Relaxed structures: Fm-3m PbSe(100) on C2/m Ga4GeO8(001)

4 cells of PbSe(100) on 4 of Ga4GeO8(001), with [001] along [010]; the film is strained by −0.9% and −2.1% in the plane and +0.6% along its normal. The learned potential PET-MAD placed the film on the substrate, for up to three pairs of terminations. DFT then relaxed up to 6 Å on each side of the interface, with the rest of the substrate held and the rest of the film rigid, and the same atoms of each slab alone.

The interface (48 Ga, 12 Ge, 96 O, 32 Pb and 32 Se atoms), relaxed in r2SCAN+rVV10:
220
Lattice="-6.0142 0 0 0 -12.1829 0 0 0 60.48" pbc="T T F"
O -4.508 -10.882 7.094
O -1.501 -10.882 7.094
O -6.012 -4.791 7.094
O -3.004 -4.791 7.094
O -4.51 -7.479 7.798
O -1.503 -7.479 7.798
O -6.013 -1.388 7.798
O -3.006 -1.388 7.798
Ga -6.013 -6.34 8.006
Ga -3.006 -6.34 8.006
Ga -4.51 -0.248 8.006
Ga -1.502 -0.248 8.006
Ga -4.51 -9.4 8.119
Ga -1.503 -9.4 8.119
Ga -6.014 -3.309 8.119
Ga -3.006 -3.309 8.119
O -3.007 -9.536 9.179
O 0 -9.536 9.179
O -4.51 -3.444 9.179
O -1.503 -3.444 9.179
O -4.511 -11.796 9.852
O -1.504 -11.796 9.852
O -3.008 -5.704 9.852
O -0.001 -5.704 9.852
Ge -3.007 -10.788 10.6
Ge 0 -10.788 10.6
Ge -4.511 -4.696 10.6
Ge -1.504 -4.696 10.6
O -4.511 -9.745 11.208
O -1.504 -9.745 11.208
O -3.007 -3.654 11.208
O 0 -3.654 11.208
O -3.007 -11.597 12.26
O 0 -11.597 12.26
O -4.511 -5.506 12.26
O -1.504 -5.506 12.26
Ga -4.511 -8.833 12.767
Ga -1.504 -8.833 12.767
Ga -3.007 -2.742 12.767
Ga 0 -2.742 12.767
O -3.007 -7.819 12.945
O 0 -7.819 12.945
O -4.511 -1.728 12.945
O -1.504 -1.728 12.945
Ga -4.511 -12.016 13.378
Ga -1.504 -12.016 13.378
Ga -3.007 -5.924 13.378
Ga 0 -5.924 13.378
O -4.511 -10.098 14.152
O -1.504 -10.098 14.152
O -3.007 -4.006 14.152
O 0 -4.006 14.152
O -4.511 -6.139 14.735
O -1.504 -6.139 14.735
O -3.007 -0.048 14.735
O 0 -0.048 14.735
Ga -3.007 -10.313 15.51
Ga 0 -10.313 15.51
Ga -4.511 -4.221 15.51
Ga -1.504 -4.221 15.51
O -3.007 -8.418 15.942
O 0 -8.418 15.942
O -4.511 -2.326 15.942
O -1.504 -2.326 15.942
Ga -4.511 -7.403 16.12
Ga -1.504 -7.403 16.12
Ga -3.007 -1.312 16.12
Ga 0 -1.312 16.12
O -4.511 -10.731 16.627
O -1.504 -10.731 16.627
O -3.007 -4.64 16.627
O 0 -4.64 16.627
O -4.511 -6.533 17.747
O -1.504 -6.533 17.747
O -3.007 -0.442 17.747
O 0 -0.442 17.747
Ge -4.511 -11.504 18.288
Ge -1.504 -11.504 18.288
Ge -3.007 -5.412 18.288
Ge 0 -5.412 18.288
O -3.007 -10.383 18.828
O 0 -10.383 18.828
O -4.511 -4.292 18.828
O -1.504 -4.292 18.828
O -3.007 -6.185 19.948
O 0 -6.185 19.948
O -4.511 -0.093 19.948
O -1.504 -0.093 19.948
Ga -3.007 -9.513 20.455
Ga 0 -9.513 20.455
Ga -4.511 -3.421 20.455
Ga -1.504 -3.421 20.455
O -4.511 -8.498 20.633
O -1.504 -8.498 20.633
O -3.007 -2.407 20.633
O 0 -2.407 20.633
Ga -4.511 -6.603 21.065
Ga -1.504 -6.603 21.065
Ga -3.007 -0.512 21.065
Ga 0 -0.512 21.065
O -3.007 -10.777 21.84
O 0 -10.777 21.84
O -4.511 -4.685 21.84
O -1.504 -4.685 21.84
O -3.007 -6.818 22.423
O 0 -6.818 22.423
O -4.511 -0.727 22.423
O -1.504 -0.727 22.423
Ga -4.511 -10.992 23.197
Ga -1.504 -10.992 23.197
Ga -3.007 -4.9 23.197
Ga 0 -4.9 23.197
O -4.511 -9.097 23.63
O -1.504 -9.097 23.63
O -3.007 -3.005 23.63
O 0 -3.005 23.63
Ga -3.007 -8.083 23.808
Ga 0 -8.083 23.808
Ga -4.511 -1.991 23.808
Ga -1.504 -1.991 23.808
O -6.007 -11.361 24.341
O -3.026 -11.366 24.338
O -4.518 -5.269 24.341
O -1.485 -5.273 24.338
O -6.002 -7.2 25.418
O -2.996 -7.162 25.367
O -4.523 -1.109 25.417
O -1.515 -1.069 25.366
Ge -0.03 -12.179 25.979
Ge -4.481 -6.087 25.979
Ge -1.498 -6.096 25.975
Ge -3.013 -0.004 25.976
O -1.53 -11.09 26.553
O -2.981 -4.999 26.554
O -4.535 -11.2 26.722
O -5.99 -5.109 26.722
O -1.577 -7.194 27.507
O -4.388 -7.116 27.528
O -2.933 -1.103 27.507
O -0.121 -1.024 27.528
Ga -1.569 -10.217 28.202
Ga -2.941 -4.125 28.202
Ga -5.984 -7.425 28.347
Ga -4.54 -1.333 28.348
Ga -4.562 -10.502 28.541
O -3.131 -9.33 28.525
Ga -5.962 -4.411 28.541
O -1.379 -3.238 28.525
O -6.007 -9.288 28.554
O -4.518 -3.196 28.554
Ga -2.973 -7.268 28.798
Ga -1.537 -1.177 28.798
O -1.503 -11.568 29.391
O -3.007 -5.476 29.391
O -4.516 -12.082 29.506
O -6.009 -5.991 29.505
Se -2.599 -7.838 31.194
Se -1.915 -1.747 31.194
Pb -2.223 -10.854 31.557
Pb -2.29 -4.762 31.558
Pb -5.423 -7.05 31.789
Pb -5.104 -0.958 31.789
Se -5.485 -10.287 31.932
Se -5.043 -4.196 31.932
Pb -5.312 -10.293 34.811
Pb -5.217 -4.202 34.811
Se -2.303 -10.377 34.898
Se -5.262 -7.267 34.851
Se -2.213 -4.286 34.898
Se -5.267 -1.175 34.851
Pb -2.279 -7.34 34.993
Pb -2.236 -1.248 34.992
Se -5.265 -10.358 37.941
Pb -2.258 -10.358 37.941
Pb -5.265 -7.312 37.941
Se -2.258 -7.312 37.941
Se -5.265 -4.266 37.941
Pb -2.258 -4.266 37.941
Pb -5.265 -1.22 37.941
Se -2.258 -1.22 37.941
Pb -5.265 -10.358 41.032
Se -2.258 -10.358 41.032
Se -5.265 -7.312 41.032
Pb -2.258 -7.312 41.032
Pb -5.265 -4.266 41.032
Se -2.258 -4.266 41.032
Se -5.265 -1.22 41.032
Pb -2.258 -1.22 41.032
Se -5.265 -10.358 44.123
Pb -2.258 -10.358 44.123
Pb -5.265 -7.312 44.123
Se -2.258 -7.312 44.123
Se -5.265 -4.266 44.123
Pb -2.258 -4.266 44.123
Pb -5.265 -1.22 44.123
Se -2.258 -1.22 44.123
Pb -5.265 -10.358 47.215
Se -2.258 -10.358 47.215
Se -5.265 -7.312 47.215
Pb -2.258 -7.312 47.215
Pb -5.265 -4.266 47.215
Se -2.258 -4.266 47.215
Se -5.265 -1.22 47.215
Pb -2.258 -1.22 47.215
Se -5.259 -10.368 50.412
Pb -2.253 -10.364 50.427
Pb -5.26 -7.318 50.427
Se -2.252 -7.322 50.412
Se -5.259 -4.277 50.412
Pb -2.253 -4.273 50.427
Pb -5.26 -1.227 50.427
Se -2.252 -1.231 50.412
Pb -5.267 -10.358 53.306
Se -2.254 -10.364 53.339
Se -5.261 -7.318 53.339
Pb -2.26 -7.312 53.306
Pb -5.267 -4.266 53.306
Se -2.254 -4.272 53.339
Se -5.261 -1.226 53.339
Pb -2.26 -1.22 53.306

The strained slab of Fm-3m PbSe(100) alone (32 Pb and 32 Se atoms), relaxed in r2SCAN+rVV10:
64
Lattice="-6.0142 0 0 0 -12.1829 0 0 0 34.56" pbc="T T F"
Se -5.265 -10.345 6.517
Se -2.258 -7.3 6.517
Se -5.265 -4.254 6.517
Se -2.258 -1.208 6.517
Pb -2.259 -10.344 6.567
Pb -5.266 -7.298 6.567
Pb -2.259 -4.252 6.567
Pb -5.266 -1.206 6.567
Pb -5.265 -10.343 9.46
Se -2.257 -10.343 9.48
Se -5.265 -7.297 9.48
Pb -2.258 -7.297 9.46
Pb -5.265 -4.251 9.46
Se -2.257 -4.252 9.48
Se -5.265 -1.206 9.48
Pb -2.258 -1.205 9.46
Se -5.267 -10.337 12.642
Pb -2.26 -10.337 12.642
Pb -5.267 -7.291 12.642
Se -2.26 -7.291 12.642
Se -5.267 -4.246 12.642
Pb -2.26 -4.246 12.642
Pb -5.267 -1.2 12.642
Se -2.26 -1.2 12.642
Pb -5.267 -10.337 15.733
Se -2.26 -10.337 15.733
Se -5.267 -7.291 15.733
Pb -2.26 -7.291 15.733
Pb -5.267 -4.246 15.733
Se -2.26 -4.246 15.733
Se -5.267 -1.2 15.733
Pb -2.26 -1.2 15.733
Se -5.267 -10.337 18.825
Pb -2.26 -10.337 18.825
Pb -5.267 -7.291 18.825
Se -2.26 -7.291 18.825
Se -5.267 -4.246 18.825
Pb -2.26 -4.246 18.825
Pb -5.267 -1.2 18.825
Se -2.26 -1.2 18.825
Pb -5.267 -10.337 21.916
Se -2.26 -10.337 21.916
Se -5.267 -7.291 21.916
Pb -2.26 -7.291 21.916
Pb -5.267 -4.246 21.916
Se -2.26 -4.246 21.916
Se -5.267 -1.2 21.916
Pb -2.26 -1.2 21.916
Se -5.261 -10.347 25.113
Pb -2.256 -10.343 25.128
Pb -5.263 -7.298 25.128
Se -2.254 -7.302 25.113
Se -5.261 -4.256 25.113
Pb -2.256 -4.252 25.128
Pb -5.263 -1.206 25.128
Se -2.254 -1.21 25.113
Pb -5.269 -10.337 28.008
Se -2.257 -10.343 28.04
Se -5.264 -7.297 28.04
Pb -2.262 -7.291 28.008
Se -2.257 -4.252 28.04
Pb -5.269 -4.245 28.008
Se -5.264 -1.206 28.04
Pb -2.262 -1.2 28.008
